Relaxed structures: In0.375Ga0.625As0.3125P0.6875/AlAs0.3125P0.6875 on GaAs(001)

Each layer is strained to the substrate's lattice, and an alloy is one quasirandom cell.

A superlattice of the two layers (Al24As15Ga15In9P33), relaxed in r2SCAN:
96
Lattice="7.9917 0 0 0 7.9917 0 0 0 33.2432" pbc="T T T"
Ga 4.001 4.003 0.685
Ga 7.986 4.044 0.745
Ga 3.996 7.976 0.68
In 0.003 7.962 0.768
P 2.02 4.092 2.031
P 5.971 4.093 2.028
P 2.137 7.893 2.128
P 5.857 7.892 2.125
In 2.083 2.024 3.497
In 5.909 2.029 3.484
Ga 2.053 5.965 3.504
Ga 5.939 5.959 3.495
P 7.985 5.999 4.751
P 4.002 5.9 4.923
As 7.986 1.971 4.977
P 4.003 2.096 5.112
Ga 4.001 4.041 6.411
In 7.99 4.09 6.415
In 7.949 7.876 6.468
In 4.034 7.952 6.464
As 2.099 4.033 7.934
As 5.894 4.028 7.939
As 1.993 7.974 8.059
P 5.994 7.969 8.066
Ga 6.005 1.996 9.343
Ga 1.986 2.045 9.374
Ga 2.034 5.965 9.412
Ga 5.957 6.005 9.378
P 7.985 5.898 10.628
P 7.985 2.112 10.68
P 4.002 5.998 10.743
As 4.002 1.991 10.801
Ga 7.985 4.045 12.072
Ga 4.002 4.083 12.124
Ga 3.996 7.898 12.149
In 0.002 7.969 12.075
P 1.99 4.107 13.418
P 6.002 4.107 13.419
P 2.081 7.881 13.519
P 5.912 7.88 13.518
In 2.053 2.024 14.865
In 5.941 2.029 14.855
Ga 2.002 5.968 14.907
Ga 5.991 5.961 14.901
P 4.002 5.958 16.259
P 7.986 5.975 16.261
P 4.002 2.019 16.447
As 7.987 2.008 16.416
Al 4.033 7.945 17.61
Al 3.999 4.033 17.684
Al 7.99 4.063 17.711
Al 7.954 7.915 17.659
P 2.01 4.017 19.021
P 5.984 4.017 19.021
As 2.014 7.963 19.006
P 5.976 7.963 18.988
Al 5.953 1.985 20.315
Al 5.982 6.001 20.338
Al 2.042 2.034 20.364
Al 2.009 5.951 20.39
P 4.013 1.993 21.724
As 7.977 1.991 21.716
As 4.013 5.995 21.776
As 7.975 5.997 21.755
Al 4 0.049 23.132
Al 4.046 3.943 23.106
Al 7.941 3.984 23.132
Al 7.989 0.009 23.158
P 2.002 0.009 24.471
P 5.99 0.009 24.471
As 2.003 3.985 24.477
P 5.988 3.984 24.481
Al 1.995 1.951 25.843
Al 5.997 1.996 25.798
Al 2.001 6.039 25.834
Al 5.99 5.994 25.79
P 4.011 1.987 27.121
P 7.976 1.993 27.134
P 4.011 6.003 27.132
P 7.976 5.997 27.146
Al 4.047 0.007 28.448
Al 4 3.988 28.428
Al 7.939 0.014 28.46
Al 7.987 3.98 28.466
As 2.003 0.025 29.808
P 5.986 0.023 29.828
P 2.021 3.97 29.763
P 5.97 3.973 29.771
Al 2.01 5.934 31.095
Al 5.981 5.973 31.071
Al 5.935 2.022 31.173
Al 2.058 2.058 31.2
As 7.986 5.907 32.441
As 7.987 2.098 32.527
As 4.001 5.983 32.491
P 4.002 2.004 32.595
